Relaxed crystal structures

K2SiSb2 (Ibam), relaxed in r2SCAN+rVV10:
{"group": "Ibam", "cell": {"a": 7.27, "b": 14.026, "c": 6.937}, "sites": [["K", "8j", 0.1693, 0.3619, 0], ["Si", "4a", 0, 0, 0.25], ["Sb", "8j", 0.1692, 0.1071, 0]]}

Cs2SiSb2 (Ibam), relaxed in r2SCAN+rVV10:
{"group": "Ibam", "cell": {"a": 7.909, "b": 15.194, "c": 7.013}, "sites": [["Cs", "8j", 0.1662, 0.3585, 0], ["Si", "4a", 0, 0, 0.25], ["Sb", "8j", 0.1572, 0.0974, 0]]}

Tl2SiP2 (Ibam), relaxed in r2SCAN+rVV10:
{"group": "Ibam", "cell": {"a": 6.822, "b": 12.261, "c": 5.967}, "sites": [["Tl", "8j", 0.1319, 0.3521, 0], ["Si", "4a", 0, 0, 0.25], ["P", "8j", 0.1724, 0.1002, 0]]}

Rb2SiSb2 (Ibam), relaxed in r2SCAN+rVV10:
{"group": "Ibam", "cell": {"a": 7.57, "b": 14.545, "c": 6.98}, "sites": [["Rb", "8j", 0.1673, 0.3602, 0], ["Si", "4a", 0, 0, 0.25], ["Sb", "8j", 0.1628, 0.1027, 0]]}

Ag2SiP2 (Ibam), relaxed in r2SCAN+rVV10:
{"group": "Ibam", "cell": {"a": 6.653, "b": 9.317, "c": 6.02}, "sites": [["Ag", "8j", 0.0765, 0.3682, 0], ["Si", "4a", 0, 0, 0.25], ["P", "8j", 0.1924, 0.1182, 0]]}
